Relaxed structures from a DFT study of these cases:
- the reaction Zn* + 2 Hacac(g) → Zn vacancy holding 2 H + Zn(acac)2(g) at a top Zn atom (originally bonded to 3 O) on bare wurtzite ZnO(10-10)
- a top Zn atom (originally bonded to 3 O) carrying 2 acac (the surface has 2 H on its O atoms) on bare wurtzite ZnO(10-10)
- a top Zn atom (originally bonded to 3 O) carrying 1 acac (the surface has 1 H on its O atoms) on bare wurtzite ZnO(10-10)
- the reaction Zn(acac)* + Hacac(g) → Zn(acac)2* + H* (on O) at a top Zn atom (originally bonded to 3 O) on bare wurtzite ZnO(10-10)
- the etch reaction ZnO(s) + 2 Hacac(g) → Zn(acac)2(g) + H2O(g) of bulk ZnO (P63mc)
- the reaction Zn(acac)2* + 2 H* (on O) → Zn vacancy holding 2 H + Zn(acac)2(g) at a top Zn atom (originally bonded to 3 O) on bare wurtzite ZnO(10-10)

They can include metastable forms and reference structures, such as a clean host or a free molecule. Learned potentials proposed many of the starting structures, and made any amorphous part.

A slab (C10H16O68Zn64), relaxed in r2SCAN+rVV10 with the first 64 atoms held:
158
Lattice="12.232 0 0 -5.4269 10.9622 0 0 0 30" pbc="T T F"
O 2.527 0.332 6
O 8.643 0.332 6
O 4.228 3.072 6
O 10.344 3.072 6
O -0.187 5.813 6
O 5.929 5.813 6
O 1.514 8.554 6
O 7.63 8.554 6
Zn 0.992 1.289 6.344
Zn 7.108 1.289 6.344
Zn 2.693 4.03 6.344
Zn 8.809 4.03 6.344
Zn -1.722 6.77 6.344
Zn 4.394 6.77 6.344
Zn -0.02 9.511 6.344
Zn 6.096 9.511 6.344
Zn 3.892 1.382 6.815
Zn 10.008 1.382 6.815
Zn -0.522 4.123 6.815
Zn 5.593 4.123 6.815
Zn 1.179 6.863 6.815
Zn 7.295 6.863 6.815
Zn -3.236 9.604 6.815
Zn 2.88 9.604 6.815
O 5.562 0.35 6.964
O 11.678 0.35 6.964
O 1.147 3.091 6.964
O 7.263 3.091 6.964
O 2.848 5.832 6.964
O 8.964 5.832 6.964
O -1.566 8.572 6.964
O 4.55 8.572 6.964
O 3.349 1.715 8.765
O 9.465 1.715 8.765
O -1.066 4.455 8.765
O 5.05 4.455 8.765
O 0.635 7.196 8.765
O 6.751 7.196 8.765
O -3.779 9.936 8.765
O 2.336 9.936 8.765
Zn 6.102 0.01 8.878
Zn 12.218 0.01 8.878
Zn 1.687 2.75 8.878
Zn 7.803 2.75 8.878
Zn 3.389 5.491 8.878
Zn 9.505 5.491 8.878
Zn -1.026 8.231 8.878
Zn 5.09 8.231 8.878
Zn 3.021 0.02 9.675
Zn 9.136 0.02 9.675
Zn 4.722 2.76 9.675
Zn 10.838 2.76 9.675
Zn 0.307 5.501 9.675
Zn 6.423 5.501 9.675
Zn 2.008 8.242 9.675
Zn 8.124 8.242 9.675
O 0.285 1.722 9.758
O 6.401 1.722 9.758
O 1.986 4.463 9.758
O 8.102 4.463 9.758
O -2.428 7.203 9.758
O 3.688 7.203 9.758
O -0.727 9.944 9.758
O 5.389 9.944 9.758
O 7.597 8.576 11.544
O 2.525 0.335 11.574
O 8.618 0.362 11.568
Zn 0.84 1.358 11.644
Zn 6.919 1.371 11.632
O 4.202 3.088 11.568
O 10.322 3.09 11.555
Zn 2.526 4.124 11.63
Zn 8.653 4.114 11.604
O -0.221 5.803 11.568
O 5.893 5.837 11.575
Zn -1.873 6.878 11.619
Zn 4.213 6.877 11.641
O 1.474 8.568 11.563
Zn -0.216 9.615 11.635
Zn 5.929 9.626 11.64
Zn 1.152 6.861 12.448
Zn 7.31 6.873 12.405
Zn 2.879 9.609 12.43
Zn 3.882 1.401 12.512
Zn 10.041 1.387 12.466
O 7.252 3.099 12.486
Zn -0.495 4.071 12.465
Zn 5.581 4.124 12.479
O 2.826 5.832 12.547
O 8.955 5.829 12.497
Zn -3.271 9.589 12.53
O 5.544 0.337 12.55
O 11.679 0.344 12.556
O 1.177 3.065 12.553
O -1.567 8.551 12.562
O 4.55 8.572 12.555
O 9.463 1.771 14.346
O -1.062 4.434 14.349
Zn 9.512 5.452 14.331
O 2.305 9.927 14.345
O 3.407 1.745 14.443
Zn 7.757 2.73 14.355
O 5.09 4.465 14.377
O 0.59 7.209 14.377
O 6.812 7.254 14.365
O -3.801 9.908 14.353
Zn 1.688 2.732 14.493
Zn 3.384 5.453 14.451
Zn -1.079 8.316 14.482
Zn 5.081 8.328 14.496
Zn -5.411 10.942 14.53
Zn 0.611 10.959 14.48
H 7.559 7.786 14.707
Zn 2.19 8.11 14.913
Zn 3.818 10.943 14.949
Zn 0.463 5.389 14.975
Zn -2.329 10.861 14.97
O 6.46 1.685 15.241
Zn -1.304 2.679 15.244
O 8.107 4.463 15.217
Zn 6.474 5.513 15.201
O -2.459 7.156 15.198
O 0.301 1.716 15.305
Zn 4.874 2.721 15.27
O 2.014 4.446 15.338
O 3.751 7.172 15.252
O 5.35 9.995 15.339
O -0.741 9.951 15.404
H -2.709 7.18 16.126
O 10.275 3.391 17.108
Zn 8.354 4.253 17.12
H 0.486 2.427 17.237
O 6.296 5.168 17.226
H 3.958 6.197 17.17
H 5.334 0.391 17.424
C 5.225 4.519 17.527
C 5.174 3.114 17.587
H 3.089 4.732 17.698
C 6.323 2.266 17.802
C 3.999 5.318 17.819
O 9.121 5.923 17.817
H -1.43 8.116 17.822
H 4.222 2.679 17.879
O 7.513 2.657 17.866
C -1 3.819 17.871
H 6.988 0.266 18.069
C 6.056 0.825 18.119
C 0.094 2.854 18.172
C -1.94 6.103 18.279
C -0.947 5.114 18.39
H -0.337 2.014 18.726
C -1.623 7.505 18.713
H 0.891 3.307 18.759
H -0.052 5.378 18.937
H 4.077 5.665 18.856
H 5.648 0.75 19.132
H -2.485 7.938 19.221
H -0.741 7.554 19.348
